Relaxed structures from a DFT study of HN(CH3)2 adsorbed on Si-terminated Mo3Si(110)

They can include metastable forms and reference structures, such as a clean host or a free molecule. Learned potentials proposed many of the starting structures, and made any amorphous part.

A slab (C2H7Mo48NSi24), relaxed in rev-vdW-DF2 with the first 32 atoms held:
82
Lattice="11.9807 0 0 -3.9936 11.2955 0 0 0 25" pbc="T T F"
Si 5.99 0 6
Si 9.984 1.412 6
Si 1.997 2.824 6
Si 5.99 4.236 6
Si -1.997 5.648 6
Si 1.997 7.06 6
Si 5.99 8.472 6
Si -1.997 9.884 6
Mo 0.499 0.706 6.865
Mo 3.494 0.706 6.865
Mo -0.499 3.53 6.865
Mo 8.486 3.53 6.865
Mo 4.493 6.354 6.865
Mo 7.488 6.354 6.865
Mo 0.499 9.178 6.865
Mo 3.494 9.178 6.865
Mo 7.987 0.706 7.729
Mo 5.99 2.118 7.729
Mo 3.994 3.53 7.729
Mo 1.997 4.942 7.729
Mo 0 6.354 7.729
Mo -1.997 7.766 7.729
Mo 7.987 9.178 7.729
Mo 5.99 10.589 7.729
Mo 1.498 2.118 8.594
Mo 10.483 2.118 8.594
Mo 6.489 4.942 8.594
Mo 9.485 4.942 8.594
Mo 2.496 7.766 8.594
Mo 5.491 7.766 8.594
Mo -1.498 10.589 8.594
Mo 1.498 10.589 8.594
Si 0.009 0.015 9.434
Si 3.982 1.405 9.438
Si 7.998 2.837 9.434
Si -0.001 4.235 9.447
Si 3.999 5.666 9.436
Si 7.984 7.046 9.438
Si 0.015 8.482 9.436
Si 3.985 9.872 9.432
Mo 9.426 0.623 10.318
Mo 6.551 0.792 10.315
Mo 5.431 3.445 10.315
Mo 2.534 3.629 10.317
Mo 1.43 6.258 10.336
Mo -1.418 6.421 10.316
Mo -2.556 9.093 10.315
Mo 6.551 9.264 10.314
Mo 1.996 0.705 11.153
Mo 0.001 2.128 11.165
Mo 9.991 3.532 11.167
Mo 7.985 4.939 11.153
Mo 5.996 6.359 11.157
Mo 3.999 7.773 11.154
Mo 2.003 9.183 11.155
Mo 0.005 10.598 11.157
Mo 4.462 2.054 12.106
Mo 7.536 2.184 12.101
Mo 3.557 5.028 12.082
Mo 8.44 7.712 12.105
Mo -0.437 7.854 12.071
Mo 4.443 10.517 12.097
Mo 7.534 10.656 12.101
Mo 0.403 4.829 12.288
Si 6.04 0.064 12.688
Si 9.937 1.345 12.685
Si 2.077 2.87 12.661
Si 5.951 4.177 12.685
Si -1.98 5.733 12.667
Si 1.959 6.994 12.674
Si 6.037 8.538 12.687
Si -2.038 9.826 12.684
H -0.012 2.662 14.682
N 0.4 4.744 14.659
H 1.402 4.559 14.787
H 10.565 3.715 14.979
H 0.673 6.793 15.132
C -0.346 3.576 15.187
H -0.989 6.189 15.334
C 0.072 5.939 15.468
H -0.196 3.479 16.276
H 0.269 5.743 16.536

A slab (C2H7Mo48NSi24), relaxed in rev-vdW-DF2 with the first 32 atoms held:
82
Lattice="11.9807 0 0 -3.9936 11.2955 0 0 0 25" pbc="T T F"
Si 5.99 0 6
Si 9.984 1.412 6
Si 1.997 2.824 6
Si 5.99 4.236 6
Si -1.997 5.648 6
Si 1.997 7.06 6
Si 5.99 8.472 6
Si -1.997 9.884 6
Mo 0.499 0.706 6.865
Mo 3.494 0.706 6.865
Mo -0.499 3.53 6.865
Mo 8.486 3.53 6.865
Mo 4.493 6.354 6.865
Mo 7.488 6.354 6.865
Mo 0.499 9.178 6.865
Mo 3.494 9.178 6.865
Mo 7.987 0.706 7.729
Mo 5.99 2.118 7.729
Mo 3.994 3.53 7.729
Mo 1.997 4.942 7.729
Mo 0 6.354 7.729
Mo -1.997 7.766 7.729
Mo 7.987 9.178 7.729
Mo 5.99 10.589 7.729
Mo 1.498 2.118 8.594
Mo 10.483 2.118 8.594
Mo 6.489 4.942 8.594
Mo 9.485 4.942 8.594
Mo 2.496 7.766 8.594
Mo 5.491 7.766 8.594
Mo -1.498 10.589 8.594
Mo 1.498 10.589 8.594
Si 0.006 0.016 9.435
Si 3.986 1.401 9.437
Si 7.996 2.836 9.439
Si -0.009 4.22 9.438
Si 4.003 5.66 9.439
Si 7.977 7.046 9.444
Si 0.013 8.483 9.435
Si 3.981 9.87 9.438
Mo 9.42 0.622 10.318
Mo 6.545 0.791 10.323
Mo 5.432 3.447 10.322
Mo 2.557 3.61 10.323
Mo 1.44 6.265 10.318
Mo -1.44 6.434 10.311
Mo -2.554 9.096 10.314
Mo 6.546 9.259 10.311
Mo 1.996 0.699 11.152
Mo 0.001 2.116 11.164
Mo 9.984 3.531 11.164
Mo 7.989 4.945 11.166
Mo 5.993 6.356 11.166
Mo 3.994 7.766 11.164
Mo 1.995 9.177 11.164
Mo -0.006 10.586 11.152
Mo 4.448 2.054 12.113
Mo 7.537 2.187 12.106
Mo 0.45 4.874 12.105
Mo 3.543 5.011 12.106
Mo 8.472 7.745 12.109
Mo -0.464 7.834 12.084
Mo 4.445 10.521 12.105
Mo 7.541 10.645 12.084
Si 6.032 0.066 12.696
Si 9.943 1.343 12.687
Si 2.046 2.885 12.695
Si 5.947 4.174 12.693
Si -1.953 5.717 12.688
Si 1.946 6.998 12.687
Si 6.041 8.537 12.688
Si -2.014 9.859 12.761
H 3.039 0.056 14.349
N -1.534 10.537 14.613
H 0.751 0.469 14.78
H 0.189 9.329 14.781
C -0.702 9.578 15.375
C -2.713 11.006 15.375
H -1.287 8.664 15.547
H -3.383 10.153 15.548
H 1.591 0.143 16.338
H -0.396 10.013 16.339

A slab (C2H7Mo48NSi24), relaxed in rev-vdW-DF2 with the first 32 atoms held:
82
Lattice="11.9807 0 0 -3.9936 11.2955 0 0 0 25" pbc="T T F"
Si 5.99 0 6
Si 9.984 1.412 6
Si 1.997 2.824 6
Si 5.99 4.236 6
Si -1.997 5.648 6
Si 1.997 7.06 6
Si 5.99 8.472 6
Si -1.997 9.884 6
Mo 0.499 0.706 6.865
Mo 3.494 0.706 6.865
Mo -0.499 3.53 6.865
Mo 8.486 3.53 6.865
Mo 4.493 6.354 6.865
Mo 7.488 6.354 6.865
Mo 0.499 9.178 6.865
Mo 3.494 9.178 6.865
Mo 7.987 0.706 7.729
Mo 5.99 2.118 7.729
Mo 3.994 3.53 7.729
Mo 1.997 4.942 7.729
Mo 0 6.354 7.729
Mo -1.997 7.766 7.729
Mo 7.987 9.178 7.729
Mo 5.99 10.589 7.729
Mo 1.498 2.118 8.594
Mo 10.483 2.118 8.594
Mo 6.489 4.942 8.594
Mo 9.485 4.942 8.594
Mo 2.496 7.766 8.594
Mo 5.491 7.766 8.594
Mo -1.498 10.589 8.594
Mo 1.498 10.589 8.594
Si 0.008 0.012 9.432
Si 3.979 1.401 9.436
Si 7.99 2.837 9.438
Si -0.005 4.218 9.436
Si 3.994 5.649 9.447
Si 7.976 7.046 9.434
Si 0.011 8.479 9.438
Si 3.985 9.869 9.434
Mo 9.424 0.62 10.315
Mo 6.55 0.791 10.315
Mo 5.41 3.461 10.317
Mo 2.563 3.626 10.336
Mo 1.46 6.256 10.316
Mo -1.438 6.439 10.315
Mo -2.557 9.091 10.314
Mo 6.548 9.26 10.318
Mo 1.991 0.698 11.154
Mo -0.003 2.11 11.155
Mo 9.978 3.523 11.156
Mo 7.988 4.943 11.153
Mo 5.981 6.35 11.166
Mo 3.994 7.758 11.167
Mo 1.999 9.18 11.152
Mo -0.003 10.582 11.157
Mo 4.432 2.03 12.081
Mo 7.537 2.169 12.106
Mo 0.436 4.854 12.071
Mo 8.439 7.701 12.101
Mo -0.465 7.827 12.105
Mo 4.447 10.522 12.101
Mo 7.539 10.661 12.096
Mo 3.568 5.071 12.288
Si 6.032 0.057 12.684
Si 9.94 1.344 12.688
Si 2.046 2.882 12.674
Si 5.972 4.145 12.662
Si -1.957 5.706 12.684
Si 1.922 7.016 12.666
Si 6.038 8.539 12.685
Si -2.044 9.817 12.687
N 3.642 5.101 14.66
H 5.481 6.161 14.696
H 4.142 4.213 14.789
H 4.031 7.153 14.98
H 1.787 4.183 15.123
C 4.504 6.184 15.192
H 1.824 5.948 15.332
C 2.403 5.024 15.466
H 4.635 6.074 16.282
H 2.648 4.896 16.534

A slab (C2H7Mo48NSi24), relaxed in rev-vdW-DF2 with the first 32 atoms held:
82
Lattice="11.9807 0 0 -3.9936 11.2955 0 0 0 25" pbc="T T F"
Si 5.99 0 6
Si 9.984 1.412 6
Si 1.997 2.824 6
Si 5.99 4.236 6
Si -1.997 5.648 6
Si 1.997 7.06 6
Si 5.99 8.472 6
Si -1.997 9.884 6
Mo 0.499 0.706 6.865
Mo 3.494 0.706 6.865
Mo -0.499 3.53 6.865
Mo 8.486 3.53 6.865
Mo 4.493 6.354 6.865
Mo 7.488 6.354 6.865
Mo 0.499 9.178 6.865
Mo 3.494 9.178 6.865
Mo 7.987 0.706 7.729
Mo 5.99 2.118 7.729
Mo 3.994 3.53 7.729
Mo 1.997 4.942 7.729
Mo 0 6.354 7.729
Mo -1.997 7.766 7.729
Mo 7.987 9.178 7.729
Mo 5.99 10.589 7.729
Mo 1.498 2.118 8.594
Mo 10.483 2.118 8.594
Mo 6.489 4.942 8.594
Mo 9.485 4.942 8.594
Mo 2.496 7.766 8.594
Mo 5.491 7.766 8.594
Mo -1.498 10.589 8.594
Mo 1.498 10.589 8.594
Si 0.009 0.014 9.437
Si 3.985 1.396 9.438
Si 7.996 2.836 9.438
Si -0.009 4.222 9.443
Si 4.007 5.662 9.436
Si 7.975 7.046 9.438
Si 0.009 8.489 9.436
Si 3.983 9.87 9.442
Mo 9.425 0.621 10.322
Mo 6.55 0.787 10.321
Mo 5.435 3.441 10.318
Mo 2.555 3.61 10.31
Mo 1.441 6.274 10.313
Mo -1.443 6.435 10.309
Mo -2.561 9.095 10.317
Mo 6.546 9.263 10.318
Mo 1.998 0.708 11.163
Mo 0 2.117 11.164
Mo 9.984 3.53 11.164
Mo 7.988 4.942 11.163
Mo 5.988 6.354 11.163
Mo 3.987 7.763 11.169
Mo 1.996 9.169 11.171
Mo 0.001 10.587 11.162
Mo 4.441 2.053 12.104
Mo 7.535 2.188 12.106
Mo 0.475 4.907 12.09
Mo 3.531 5.008 12.085
Mo 8.444 7.695 12.103
Mo -0.449 7.821 12.08
Mo 4.451 10.528 12.112
Mo 7.538 10.658 12.106
Si 6.037 0.071 12.689
Si 9.94 1.35 12.693
Si 2.038 2.895 12.687
Si 5.939 4.176 12.688
Si -1.944 5.71 12.687
Si 6.046 8.54 12.683
Si -2.037 9.816 12.685
Si 1.976 7.027 12.765
N 2.135 7.306 14.787
H 4.118 6.578 14.901
H 0.24 8.24 14.938
H 3.957 8.353 14.891
H 1.637 9.35 14.883
H 1.746 6.405 15.102
C 3.526 7.422 15.283
C 1.27 8.398 15.291
H 3.544 7.433 16.383
H 1.287 8.427 16.392

A slab (C2H7Mo48NSi24), relaxed in rev-vdW-DF2 with the first 32 atoms held:
82
Lattice="11.9807 0 0 -3.9936 11.2955 0 0 0 25" pbc="T T F"
Si 5.99 0 6
Si 9.984 1.412 6
Si 1.997 2.824 6
Si 5.99 4.236 6
Si -1.997 5.648 6
Si 1.997 7.06 6
Si 5.99 8.472 6
Si -1.997 9.884 6
Mo 0.499 0.706 6.865
Mo 3.494 0.706 6.865
Mo -0.499 3.53 6.865
Mo 8.486 3.53 6.865
Mo 4.493 6.354 6.865
Mo 7.488 6.354 6.865
Mo 0.499 9.178 6.865
Mo 3.494 9.178 6.865
Mo 7.987 0.706 7.729
Mo 5.99 2.118 7.729
Mo 3.994 3.53 7.729
Mo 1.997 4.942 7.729
Mo 0 6.354 7.729
Mo -1.997 7.766 7.729
Mo 7.987 9.178 7.729
Mo 5.99 10.589 7.729
Mo 1.498 2.118 8.594
Mo 10.483 2.118 8.594
Mo 6.489 4.942 8.594
Mo 9.485 4.942 8.594
Mo 2.496 7.766 8.594
Mo 5.491 7.766 8.594
Mo -1.498 10.589 8.594
Mo 1.498 10.589 8.594
Si 0.003 0.013 9.438
Si 3.988 1.394 9.436
Si 7.988 2.825 9.447
Si -0.011 4.222 9.434
Si 4.005 5.656 9.438
Si 7.978 7.045 9.434
Si 0.008 8.484 9.432
Si 3.979 9.872 9.436
Mo 9.403 0.637 10.318
Mo 6.557 0.802 10.336
Mo 5.454 3.433 10.316
Mo 2.555 3.615 10.315
Mo 1.436 6.267 10.314
Mo -1.439 6.436 10.318
Mo -2.557 9.091 10.315
Mo 6.549 9.262 10.315
Mo 1.99 0.699 11.156
Mo 0.001 2.119 11.153
Mo 9.974 3.526 11.166
Mo 7.987 4.934 11.167
Mo 5.992 6.356 11.153
Mo 3.99 7.758 11.157
Mo 1.991 9.17 11.153
Mo -0.004 10.582 11.155
Mo 4.429 2.03 12.071
Mo 0.452 4.877 12.101
Mo 3.529 5.003 12.106
Mo 8.44 7.698 12.102
Mo -0.448 7.837 12.097
Mo 4.432 10.502 12.082
Mo 7.538 10.641 12.106
Mo 7.561 2.246 12.288
Si 6.039 0.057 12.673
Si 9.966 1.322 12.662
Si 2.037 2.882 12.684
Si 5.915 4.192 12.666
Si -1.949 5.715 12.685
Si 1.949 6.994 12.687
Si 6.032 8.528 12.685
Si -2.041 9.816 12.688
N 7.633 2.276 14.66
H 9.442 3.387 14.681
H 8.156 1.401 14.789
H 7.967 4.336 14.983
H 5.81 1.303 15.136
C 8.469 3.381 15.188
H 5.791 3.072 15.327
C 6.399 2.167 15.468
H 8.614 3.272 16.276
H 6.649 2.058 16.537
